Relaxed surfaces of TaCr2 (Fd-3m)

Miller indices refer to the conventional cell with roughly a = 6.9 Å. A slab's termination, or an adsorbate's site, needn't be the most stable one. Unless it was free, the lattice is the bulk crystal's, which may come from another functional.

A (311) slab (20 Cr and 10 Ta atoms), relaxed in RPBE with the first 13 atoms held:
30
Lattice="4.931 0 0 -2.4655 8.1772 0 0 0 24.6245" pbc="T T F"
Cr 3.698 3.483 6.41
Ta 1.233 7.038 7.101
Cr -1.233 5.46 7.207
Cr -0.018 1.5 7.299
Cr 2.483 1.5 7.299
Ta 1.233 4.094 7.556
Cr -1.233 7.782 8.174
Ta 3.698 3.345 9.127
Cr 1.233 1.858 9.354
Cr 0 5.947 9.354
Cr 2.466 5.947 9.354
Ta 3.698 0.372 9.617
Cr 1.233 4.089 10.405
Ta -1.233 7.81 11.179
Cr 1.233 6.322 11.444
Cr 0.002 2.23 11.473
Cr 2.464 2.23 11.473
Ta -1.233 4.84 11.733
Cr 3.698 0.394 12.49
Ta 1.233 4.106 13.267
Cr -0.001 6.682 13.513
Cr 2.467 6.682 13.513
Cr 3.698 2.634 13.642
Ta 1.233 1.093 13.812
Cr -1.233 4.85 14.705
Ta 3.698 0.264 15.259
Cr 0.216 2.937 15.599
Cr 2.249 2.937 15.599
Cr -1.233 6.999 15.562
Ta 1.233 5.577 15.773

A (311) slab with Cl added as an adsorbate (1 Cl, 40 Cr and 20 Ta atoms), relaxed in RPBE with the first 26 atoms held:
61
Lattice="2.4655 8.1772 0 -9.862 0 0 0 0 24.6245" pbc="T T F"
Cr -6.164 3.483 6.41
Cr -1.233 3.483 6.41
Ta -3.698 7.038 7.101
Ta 1.233 7.038 7.101
Cr -6.164 5.46 7.207
Cr -1.233 5.46 7.207
Cr -7.379 1.5 7.299
Cr -4.949 1.5 7.299
Cr -2.448 1.5 7.299
Cr -0.018 1.5 7.299
Ta -3.698 4.094 7.556
Ta 1.233 4.094 7.556
Cr -6.164 7.782 8.174
Cr -1.233 7.782 8.174
Ta -6.164 3.345 9.127
Ta -1.233 3.345 9.127
Cr -8.629 1.858 9.354
Cr -3.698 1.858 9.354
Cr -7.397 5.947 9.354
Cr -4.931 5.947 9.354
Cr -2.466 5.947 9.354
Cr 0 5.947 9.354
Ta -6.164 0.372 9.617
Ta -1.233 0.372 9.617
Cr -3.698 4.089 10.405
Cr 1.233 4.089 10.405
Ta -6.164 7.808 11.184
Ta -1.233 7.811 11.181
Cr -3.7 6.324 11.448
Cr 1.235 6.321 11.447
Cr -7.403 2.226 11.465
Cr -4.925 2.227 11.467
Cr -2.463 2.229 11.474
Cr -0.002 2.227 11.473
Ta -6.165 4.836 11.728
Ta -1.233 4.838 11.733
Cr -6.164 0.396 12.499
Cr -1.233 0.397 12.498
Ta -3.701 4.102 13.264
Ta 1.235 4.105 13.266
Cr -7.39 6.683 13.518
Cr -4.936 6.675 13.514
Cr -2.468 6.684 13.503
Cr 0.001 6.69 13.507
Cr -6.164 2.62 13.621
Cr -1.23 2.637 13.654
Ta -8.613 1.11 13.821
Ta -3.714 1.107 13.819
Cr -6.164 4.81 14.692
Cr -1.232 4.867 14.696
Ta -6.166 0.266 15.286
Ta -1.231 0.272 15.253
Cr -6.176 6.996 15.526
Cr -1.221 6.979 15.542
Cr -2.679 2.949 15.575
Cr 0.201 2.941 15.572
Cr -7.569 2.965 15.68
Cr -4.744 2.964 15.684
Ta -3.701 5.562 15.759
Ta 1.236 5.553 15.762
Cl -6.164 1.837 17.345

A (311) slab with Cl added as an adsorbate (1 Cl, 40 Cr and 20 Ta atoms), relaxed in RPBE with the first 26 atoms held:
61
Lattice="2.4655 8.1772 0 -9.862 0 0 0 0 24.6245" pbc="T T F"
Cr -6.164 3.483 6.41
Cr -1.233 3.483 6.41
Ta -3.698 7.038 7.101
Ta 1.233 7.038 7.101
Cr -6.164 5.46 7.207
Cr -1.233 5.46 7.207
Cr -7.379 1.5 7.299
Cr -4.949 1.5 7.299
Cr -2.448 1.5 7.299
Cr -0.018 1.5 7.299
Ta -3.698 4.094 7.556
Ta 1.233 4.094 7.556
Cr -6.164 7.782 8.174
Cr -1.233 7.782 8.174
Ta -6.164 3.345 9.127
Ta -1.233 3.345 9.127
Cr -8.629 1.858 9.354
Cr -3.698 1.858 9.354
Cr -7.397 5.947 9.354
Cr -4.931 5.947 9.354
Cr -2.466 5.947 9.354
Cr 0 5.947 9.354
Ta -6.164 0.372 9.617
Ta -1.233 0.372 9.617
Cr -3.698 4.089 10.405
Cr 1.233 4.089 10.405
Ta -6.166 7.808 11.184
Ta -1.226 7.805 11.179
Cr -3.708 6.319 11.445
Cr 1.238 6.32 11.448
Cr -7.393 2.229 11.477
Cr -4.933 2.222 11.456
Cr -2.468 2.227 11.46
Cr 0.009 2.228 11.469
Ta -6.169 4.847 11.738
Ta -1.228 4.842 11.721
Cr -6.158 0.391 12.483
Cr -1.237 0.381 12.497
Ta -3.706 4.11 13.284
Ta 1.233 4.109 13.266
Cr -7.421 6.704 13.533
Cr -4.943 6.709 13.529
Cr -2.444 6.708 13.502
Cr -6.14 2.646 13.649
Cr -1.241 2.623 13.584
Cr -0.018 6.68 13.561
Ta -8.626 1.117 13.819
Ta -3.694 1.102 13.804
Cr -1.224 4.846 14.68
Cr -6.212 4.869 14.731
Ta -6.118 0.302 15.269
Ta -1.282 0.391 15.255
Cr -4.912 2.87 15.455
Cr -2.407 3.06 15.527
Cr -6.133 6.965 15.487
Cr 0.234 2.942 15.626
Cr -7.639 2.949 15.656
Ta -3.655 5.627 15.747
Cr -1.366 7.144 15.683
Ta 1.148 5.534 15.807
Cl 0.39 7.346 17.449

A (311) slab with OH added as an adsorbate (40 Cr, 1 H, 1 O and 20 Ta atoms), relaxed in RPBE with the first 26 atoms held:
62
Lattice="2.4655 8.1772 0 -9.862 0 0 0 0 24.6245" pbc="T T F"
Cr -6.164 3.483 6.41
Cr -1.233 3.483 6.41
Ta -3.698 7.038 7.101
Ta 1.233 7.038 7.101
Cr -6.164 5.46 7.207
Cr -1.233 5.46 7.207
Cr -7.379 1.5 7.299
Cr -4.949 1.5 7.299
Cr -2.448 1.5 7.299
Cr -0.018 1.5 7.299
Ta -3.698 4.094 7.556
Ta 1.233 4.094 7.556
Cr -6.164 7.782 8.174
Cr -1.233 7.782 8.174
Ta -6.164 3.345 9.127
Ta -1.233 3.345 9.127
Cr -8.629 1.858 9.354
Cr -3.698 1.858 9.354
Cr -7.397 5.947 9.354
Cr -4.931 5.947 9.354
Cr -2.466 5.947 9.354
Cr 0 5.947 9.354
Ta -6.164 0.372 9.617
Ta -1.233 0.372 9.617
Cr -3.698 4.089 10.405
Cr 1.233 4.089 10.405
Ta -6.163 7.808 11.182
Ta -1.233 7.807 11.182
Cr -3.698 6.32 11.448
Cr -7.393 2.228 11.474
Cr -4.935 2.227 11.473
Cr -2.474 2.224 11.462
Cr 0.009 2.224 11.464
Cr 1.232 6.322 11.45
Ta -6.165 4.836 11.736
Ta -1.233 4.837 11.727
Cr -6.165 0.398 12.498
Cr -1.232 0.395 12.5
Ta -3.693 4.101 13.268
Ta 1.227 4.1 13.27
Cr -7.398 6.683 13.51
Cr -4.93 6.688 13.513
Cr -2.463 6.686 13.514
Cr -0.002 6.681 13.512
Cr -1.232 2.629 13.595
Cr -6.162 2.64 13.659
Ta -8.642 1.104 13.819
Ta -3.683 1.107 13.817
Cr -1.233 4.822 14.691
Cr -6.164 4.854 14.701
Ta -6.16 0.272 15.257
Ta -1.234 0.289 15.304
Cr -6.157 6.987 15.535
Cr -1.237 6.993 15.528
Cr -4.711 2.943 15.582
Cr -7.623 2.953 15.585
Cr -2.623 2.93 15.669
Cr 0.167 2.935 15.67
Ta -3.686 5.543 15.763
Ta 1.221 5.569 15.759
O -1.231 1.863 16.838
H -1.238 1.701 17.796

A (311) slab with OH added as an adsorbate (40 Cr, 1 H, 1 O and 20 Ta atoms), relaxed in RPBE with the first 26 atoms held:
62
Lattice="2.4655 8.1772 0 -9.862 0 0 0 0 24.6245" pbc="T T F"
Cr -6.164 3.483 6.41
Cr -1.233 3.483 6.41
Ta -3.698 7.038 7.101
Ta 1.233 7.038 7.101
Cr -6.164 5.46 7.207
Cr -1.233 5.46 7.207
Cr -7.379 1.5 7.299
Cr -4.949 1.5 7.299
Cr -2.448 1.5 7.299
Cr -0.018 1.5 7.299
Ta -3.698 4.094 7.556
Ta 1.233 4.094 7.556
Cr -6.164 7.782 8.174
Cr -1.233 7.782 8.174
Ta -6.164 3.345 9.127
Ta -1.233 3.345 9.127
Cr -8.629 1.858 9.354
Cr -3.698 1.858 9.354
Cr -7.397 5.947 9.354
Cr -4.931 5.947 9.354
Cr -2.466 5.947 9.354
Cr 0 5.947 9.354
Ta -6.164 0.372 9.617
Ta -1.233 0.372 9.617
Cr -3.698 4.089 10.405
Cr 1.233 4.089 10.405
Ta -6.164 7.802 11.19
Ta -1.229 7.806 11.176
Cr -3.705 6.32 11.448
Cr 1.243 6.32 11.445
Cr -7.393 2.225 11.472
Cr -4.931 2.223 11.463
Cr -2.472 2.226 11.465
Cr 0.009 2.218 11.463
Ta -6.169 4.841 11.74
Ta -1.23 4.837 11.715
Cr -6.153 0.389 12.498
Cr -1.24 0.382 12.507
Ta -3.704 4.11 13.264
Ta 1.23 4.092 13.265
Cr -7.417 6.688 13.546
Cr -4.929 6.691 13.548
Cr -2.43 6.694 13.523
Cr -0.019 6.67 13.528
Cr -6.157 2.632 13.645
Cr -1.234 2.615 13.582
Ta -8.624 1.101 13.826
Ta -3.693 1.101 13.807
Cr -6.198 4.814 14.709
Cr -1.25 4.833 14.662
Ta -6.109 0.291 15.276
Ta -1.306 0.348 15.28
Cr -6.14 6.98 15.459
Cr -4.714 2.909 15.577
Cr 0.132 2.902 15.564
Cr -7.638 2.965 15.631
Cr -2.623 2.982 15.608
Cr -1.398 7.121 15.705
Ta 1.107 5.531 15.781
Ta -3.661 5.58 15.771
O 0.354 7.241 16.926
H 0.394 7.475 17.868

A (311) slab (40 Cr and 20 Ta atoms), relaxed in RPBE with the first 26 atoms held:
60
Lattice="2.4655 8.1772 0 -9.862 0 0 0 0 24.6245" pbc="T T F"
Cr -6.164 3.483 6.41
Cr -1.233 3.483 6.41
Ta -3.698 7.038 7.101
Ta 1.233 7.038 7.101
Cr -6.164 5.46 7.207
Cr -1.233 5.46 7.207
Cr -7.379 1.5 7.299
Cr -4.949 1.5 7.299
Cr -2.448 1.5 7.299
Cr -0.018 1.5 7.299
Ta -3.698 4.094 7.556
Ta 1.233 4.094 7.556
Cr -6.164 7.782 8.174
Cr -1.233 7.782 8.174
Ta -6.164 3.345 9.127
Ta -1.233 3.345 9.127
Cr -8.629 1.858 9.354
Cr -3.698 1.858 9.354
Cr -7.397 5.947 9.354
Cr -4.931 5.947 9.354
Cr -2.466 5.947 9.354
Cr 0 5.947 9.354
Ta -6.164 0.372 9.617
Ta -1.233 0.372 9.617
Cr -3.698 4.089 10.405
Cr 1.233 4.089 10.405
Ta -6.163 7.808 11.18
Ta -1.233 7.807 11.18
Cr -3.698 6.321 11.445
Cr 1.232 6.322 11.445
Cr -7.398 2.228 11.472
Cr -4.93 2.227 11.471
Cr -2.468 2.227 11.47
Cr 0.003 2.228 11.471
Ta -6.164 4.839 11.733
Ta -1.234 4.838 11.731
Cr -6.164 0.39 12.493
Cr -1.233 0.392 12.49
Ta -3.7 4.103 13.267
Ta 1.233 4.103 13.265
Cr -7.397 6.682 13.514
Cr -4.934 6.681 13.515
Cr -2.463 6.68 13.516
Cr -0.003 6.68 13.517
Cr -6.163 2.63 13.64
Cr -1.233 2.631 13.638
Ta -8.63 1.092 13.813
Ta -3.697 1.091 13.814
Cr -6.167 4.85 14.704
Cr -1.234 4.839 14.701
Ta -6.166 0.262 15.263
Ta -1.231 0.265 15.261
Cr -7.61 2.937 15.604
Cr -4.728 2.929 15.597
Cr -2.682 2.935 15.597
Cr 0.217 2.935 15.597
Cr -6.165 6.995 15.563
Cr -1.236 7.011 15.552
Ta -3.701 5.57 15.771
Ta 1.23 5.573 15.772
